Relaxed surfaces of TiB2 (P6/mmm)

Miller indices refer to the conventional cell with roughly a = 3.0 Å, c = 3.2 Å. A slab's termination, or an adsorbate's site, needn't be the most stable one. Unless it was free, the lattice is the bulk crystal's, which may come from another functional.

A (10-10) slab (16 B and 8 Ti atoms), relaxed in RPBE:
24
Lattice="3.049 0 0 0 6.4943 0 0 0 25.2622" pbc="T T F"
Ti 0 0 7.48
B 1.525 1.477 8.252
B 1.525 5.018 8.252
B 0 1.633 9.049
B 0 4.861 9.049
Ti 1.525 3.247 9.964
Ti 1.525 0 10.066
B 0 1.637 10.859
B 0 4.857 10.859
B 1.525 1.632 11.741
B 1.525 4.862 11.741
Ti 0 0 12.649
Ti 0 3.247 12.613
B 1.525 1.615 13.521
B 1.525 4.879 13.521
B 0 1.61 14.403
B 0 4.884 14.403
Ti 1.525 3.247 15.196
Ti 1.525 0 15.298
B 0 1.614 16.213
B 0 4.88 16.213
B 1.525 1.77 17.01
B 1.525 4.724 17.01
Ti 0 3.247 17.782

A (10-10) slab with CO added as an adsorbate (32 B, 1 C, 1 O and 16 Ti atoms), relaxed in RPBE with the first 26 atoms held:
50
Lattice="6.0981 0 0 0 6.4943 0 0 0 25.2622" pbc="T T F"
Ti 0 0 6.23
Ti 3.049 0 6.23
B 1.525 1.477 7.002
B 4.574 1.477 7.002
B 1.525 5.018 7.002
B 4.574 5.018 7.002
B 0 1.633 7.799
B 3.049 1.633 7.799
B 0 4.861 7.799
B 3.049 4.861 7.799
Ti 1.525 3.247 8.714
Ti 4.574 3.247 8.714
Ti 1.525 0 8.816
Ti 4.574 0 8.816
B 0 1.637 9.609
B 3.049 1.637 9.609
B 0 4.857 9.609
B 3.049 4.857 9.609
B 1.525 1.632 10.491
B 4.574 1.632 10.491
B 1.525 4.862 10.491
B 4.574 4.862 10.491
Ti 0 0 11.399
Ti 3.049 0 11.399
Ti 0 3.247 11.363
Ti 3.049 3.247 11.363
B 1.525 1.616 12.273
B 4.574 1.617 12.272
B 1.525 4.878 12.273
B 4.574 4.877 12.272
B 3.051 1.61 13.154
B 6.097 1.612 13.156
B 3.051 4.884 13.154
B 6.097 4.882 13.156
Ti 4.572 3.247 13.939
Ti 4.574 0 14.036
Ti 1.526 3.247 13.95
Ti 1.525 0 14.055
B 3.057 1.601 14.97
B 6.09 1.606 14.972
B 3.057 4.893 14.97
B 6.09 4.888 14.972
B 1.524 1.748 15.702
B 1.524 4.746 15.702
B 4.572 1.758 15.764
B 4.572 4.736 15.764
Ti 0.015 3.247 16.577
Ti 3.053 3.247 16.572
C 1.41 3.245 18.133
O 2.47 3.244 18.718

A (10-10) slab with CO added as an adsorbate (32 B, 1 C, 1 O and 16 Ti atoms), relaxed in RPBE with the first 26 atoms held:
50
Lattice="6.0981 0 0 0 6.4943 0 0 0 25.2622" pbc="T T F"
Ti 0 0 6.23
Ti 3.049 0 6.23
B 1.525 1.477 7.002
B 4.574 1.477 7.002
B 1.525 5.018 7.002
B 4.574 5.018 7.002
B 0 1.633 7.799
B 3.049 1.633 7.799
B 0 4.861 7.799
B 3.049 4.861 7.799
Ti 1.525 3.247 8.714
Ti 4.574 3.247 8.714
Ti 1.525 0 8.816
Ti 4.574 0 8.816
B 0 1.637 9.609
B 3.049 1.637 9.609
B 0 4.857 9.609
B 3.049 4.857 9.609
B 1.525 1.632 10.491
B 4.574 1.632 10.491
B 1.525 4.862 10.491
B 4.574 4.862 10.491
Ti 0 0 11.399
Ti 3.049 0 11.399
Ti 0 3.247 11.363
Ti 3.049 3.247 11.363
B 1.523 1.619 12.275
B 4.571 1.613 12.272
B 1.524 4.881 12.27
B 4.574 4.876 12.269
B 3.046 1.614 13.156
B 6.096 1.607 13.156
B 0.003 4.881 13.155
B 3.048 4.882 13.151
Ti 4.577 3.231 13.931
Ti 1.524 3.27 13.968
Ti 4.572 6.479 14.046
Ti 1.522 0.02 14.052
B 3.063 4.882 14.942
B 6.087 4.879 14.939
B 3.046 1.61 14.966
B 6.087 1.603 14.972
B 1.515 1.764 15.724
B 4.574 4.738 15.705
B 4.559 1.771 15.772
B 1.525 4.844 15.82
Ti 6.049 3.227 16.574
Ti 3.057 3.268 16.58
C 1.439 4.586 17.35
O 2.293 4.178 18.237

A (10-10) slab with CO added as an adsorbate (32 B, 1 C, 1 O and 16 Ti atoms), relaxed in RPBE with the first 26 atoms held:
50
Lattice="6.0981 0 0 0 6.4943 0 0 0 25.2622" pbc="T T F"
Ti 0 0 6.23
Ti 3.049 0 6.23
B 1.525 1.477 7.002
B 4.574 1.477 7.002
B 1.525 5.018 7.002
B 4.574 5.018 7.002
B 0 1.633 7.799
B 3.049 1.633 7.799
B 0 4.861 7.799
B 3.049 4.861 7.799
Ti 1.525 3.247 8.714
Ti 4.574 3.247 8.714
Ti 1.525 0 8.816
Ti 4.574 0 8.816
B 0 1.637 9.609
B 3.049 1.637 9.609
B 0 4.857 9.609
B 3.049 4.857 9.609
B 1.525 1.632 10.491
B 4.574 1.632 10.491
B 1.525 4.862 10.491
B 4.574 4.862 10.491
Ti 0 0 11.399
Ti 3.049 0 11.399
Ti 0 3.247 11.363
Ti 3.049 3.247 11.363
B 1.524 1.616 12.266
B 4.573 1.614 12.265
B 1.524 4.879 12.267
B 4.574 4.873 12.266
B 0.001 1.612 13.147
B 3.047 1.612 13.146
B 0.001 4.882 13.15
B 3.048 4.882 13.15
Ti 4.573 3.234 13.945
Ti 1.524 0.018 14.031
Ti 1.524 3.268 13.986
Ti 4.573 6.478 14.037
B 0 1.591 14.947
B 3.048 1.591 14.947
B 3.082 4.868 14.939
B 6.064 4.868 14.938
B 4.573 1.73 15.75
B 1.524 1.772 15.751
B 4.573 4.726 15.765
B 1.524 4.875 15.775
Ti 3.109 3.175 16.518
Ti 6.038 3.175 16.518
C 1.523 5.358 17.159
O 1.522 5.73 18.28
